Relaxed surfaces of TaC2Ti2Au2 (R-3m)

Miller indices refer to the conventional cell with roughly a = 3.1 Å, c = 34.6 Å. A slab's termination, or an adsorbate's site, needn't be the most stable one. Unless it was free, the lattice is the bulk crystal's, which may come from another functional.

A (0001) slab (2 Au, 2 C, 1 Ta and 2 Ti atoms), relaxed in RPBE:
7
Lattice="3.1618 0 0 -1.5809 2.7382 0 0 0 24.0279" pbc="T T F"
Au 0 0 7.493
Ti 0 1.825 9.625
C 1.581 0.913 10.67
Ta 0 0 12.014
C 0 1.825 13.357
Ti 1.581 0.913 14.403
Au 0 0 16.535

A (0001) slab with H added as an adsorbate (8 Au, 8 C, 1 H, 4 Ta and 8 Ti atoms), relaxed in RPBE with the first 16 atoms held:
29
Lattice="6.3237 0 0 -3.1618 5.4765 0 0 0 24.0279" pbc="T T F"
Au 0 0 6.243
Au 3.162 0 6.243
Au -1.581 2.738 6.243
Au 1.581 2.738 6.243
Ti 0 1.825 8.375
Ti 3.162 1.825 8.375
Ti -1.581 4.564 8.375
Ti 1.581 4.564 8.375
C 1.581 0.913 9.42
C 4.743 0.913 9.42
C 0 3.651 9.42
C 3.162 3.651 9.42
Ta 0 0 10.764
Ta 3.162 0 10.764
Ta -1.581 2.738 10.764
Ta 1.581 2.738 10.764
C 0 1.828 12.098
C 3.162 1.826 12.108
C -1.579 4.563 12.099
C 1.579 4.563 12.099
Ti 1.565 0.904 13.166
Ti 4.759 0.904 13.166
Ti 0 3.652 13.152
Ti 3.162 3.67 13.166
Au 3.162 0.01 15.262
Au 1.585 2.735 15.264
Au 4.739 2.735 15.264
Au 3.162 5.465 15.438
H 3.162 5.424 17.098

A (0001) slab with H added as an adsorbate (8 Au, 8 C, 1 H, 4 Ta and 8 Ti atoms), relaxed in RPBE with the first 16 atoms held:
29
Lattice="6.3237 0 0 -3.1618 5.4765 0 0 0 24.0279" pbc="T T F"
Au 0 0 6.243
Au 3.162 0 6.243
Au -1.581 2.738 6.243
Au 1.581 2.738 6.243
Ti 0 1.825 8.375
Ti 3.162 1.825 8.375
Ti -1.581 4.564 8.375
Ti 1.581 4.564 8.375
C 1.581 0.913 9.42
C 4.743 0.913 9.42
C 0 3.651 9.42
C 3.162 3.651 9.42
Ta 0 0 10.764
Ta 3.162 0 10.764
Ta -1.581 2.738 10.764
Ta 1.581 2.738 10.764
C 0.005 1.823 12.117
C 3.157 1.823 12.117
C -1.581 4.57 12.117
C 1.581 4.564 12.1
Ti 4.743 0.915 13.142
Ti -0.002 3.65 13.142
Ti 3.163 3.65 13.142
Ti 1.581 0.913 13.175
Au -1.581 2.738 15.267
Au 1.581 2.863 15.344
Au 0.108 5.414 15.344
Au 3.054 5.414 15.344
H 1.581 0.913 15.372

A (0001) slab with OH added as an adsorbate (8 Au, 8 C, 1 H, 1 O, 4 Ta and 8 Ti atoms), relaxed in RPBE with the first 16 atoms held:
30
Lattice="6.3237 0 0 -3.1618 5.4765 0 0 0 24.0279" pbc="T T F"
Au 0 0 6.243
Au 3.162 0 6.243
Au -1.581 2.738 6.243
Au 1.581 2.738 6.243
Ti 0 1.825 8.375
Ti 3.162 1.825 8.375
Ti -1.581 4.564 8.375
Ti 1.581 4.564 8.375
C 1.581 0.913 9.42
C 4.743 0.913 9.42
C 0 3.651 9.42
C 3.162 3.651 9.42
Ta 0 0 10.764
Ta 3.162 0 10.764
Ta -1.581 2.738 10.764
Ta 1.581 2.738 10.764
C 0 1.822 12.103
C 3.162 1.826 12.101
C -1.584 4.565 12.103
C 1.583 4.565 12.103
Ti 1.582 0.914 13.153
Ti 4.741 0.913 13.154
Ti 3.161 3.65 13.154
Ti 0 3.651 13.2
Au 6.322 0.001 15.24
Au -1.574 2.744 15.276
Au 1.575 2.741 15.277
Au -0.002 5.467 15.276
O 3.156 1.828 16.912
H 3.145 1.834 17.886

A (0001) slab with OH added as an adsorbate (8 Au, 8 C, 1 H, 1 O, 4 Ta and 8 Ti atoms), relaxed in RPBE with the first 16 atoms held:
30
Lattice="6.3237 0 0 -3.1618 5.4765 0 0 0 24.0279" pbc="T T F"
Au 0 0 6.243
Au 3.162 0 6.243
Au -1.581 2.738 6.243
Au 1.581 2.738 6.243
Ti 0 1.825 8.375
Ti 3.162 1.825 8.375
Ti -1.581 4.564 8.375
Ti 1.581 4.564 8.375
C 1.581 0.913 9.42
C 4.743 0.913 9.42
C 0 3.651 9.42
C 3.162 3.651 9.42
Ta 0 0 10.764
Ta 3.162 0 10.764
Ta -1.581 2.738 10.764
Ta 1.581 2.738 10.764
C 0.006 1.829 12.093
C 3.161 1.824 12.107
C -1.584 4.562 12.102
C 1.579 4.564 12.107
Ti 1.569 0.907 13.16
Ti 4.773 0.93 13.189
Ti -0.011 3.644 13.16
Ti 3.158 3.649 13.151
Au 3.21 0.028 15.235
Au 1.516 2.701 15.243
Au 4.689 2.781 15.305
Au 3.172 5.409 15.305
O 3.832 4.038 17.107
H -1.8 4.437 17.663

A (0001) slab with OH added as an adsorbate (8 Au, 8 C, 1 H, 1 O, 4 Ta and 8 Ti atoms), relaxed in RPBE with the first 16 atoms held:
30
Lattice="6.3237 0 0 -3.1618 5.4765 0 0 0 24.0279" pbc="T T F"
Au 0 0 6.243
Au 3.162 0 6.243
Au -1.581 2.738 6.243
Au 1.581 2.738 6.243
Ti 0 1.825 8.375
Ti 3.162 1.825 8.375
Ti -1.581 4.564 8.375
Ti 1.581 4.564 8.375
C 1.581 0.913 9.42
C 4.743 0.913 9.42
C 0 3.651 9.42
C 3.162 3.651 9.42
Ta 0 0 10.764
Ta 3.162 0 10.764
Ta -1.581 2.738 10.764
Ta 1.581 2.738 10.764
C 0 1.826 12.092
C 3.162 1.825 12.106
C -1.58 4.564 12.106
C 1.58 4.564 12.106
Ti 3.162 3.651 13.14
Ti 1.563 0.922 13.173
Ti 4.761 0.922 13.173
Ti 0 3.631 13.171
Au 3.162 0.002 15.237
Au 1.603 2.75 15.281
Au 4.721 2.75 15.281
Au 3.162 5.445 15.284
O 3.162 3.676 16.986
H 3.162 3.711 17.96

A (0001) slab with OH added as an adsorbate (8 Au, 8 C, 1 H, 1 O, 4 Ta and 8 Ti atoms), relaxed in RPBE with the first 16 atoms held:
30
Lattice="6.3237 0 0 -3.1618 5.4765 0 0 0 24.0279" pbc="T T F"
Au 0 0 6.243
Au 3.162 0 6.243
Au -1.581 2.738 6.243
Au 1.581 2.738 6.243
Ti 0 1.825 8.375
Ti 3.162 1.825 8.375
Ti -1.581 4.564 8.375
Ti 1.581 4.564 8.375
C 1.581 0.913 9.42
C 4.743 0.913 9.42
C 0 3.651 9.42
C 3.162 3.651 9.42
Ta 0 0 10.764
Ta 3.162 0 10.764
Ta -1.581 2.738 10.764
Ta 1.581 2.738 10.764
C 0 1.829 12.098
C 3.162 1.825 12.111
C -1.578 4.562 12.098
C 1.578 4.562 12.098
Ti 1.56 0.901 13.169
Ti 4.764 0.901 13.169
Ti 0 3.651 13.151
Ti 3.162 3.675 13.169
Au 0 0 15.291
Au 3.162 0.016 15.253
Au 1.595 2.73 15.253
Au 4.729 2.73 15.253
O 0 0 17.389
H 0 0 18.356
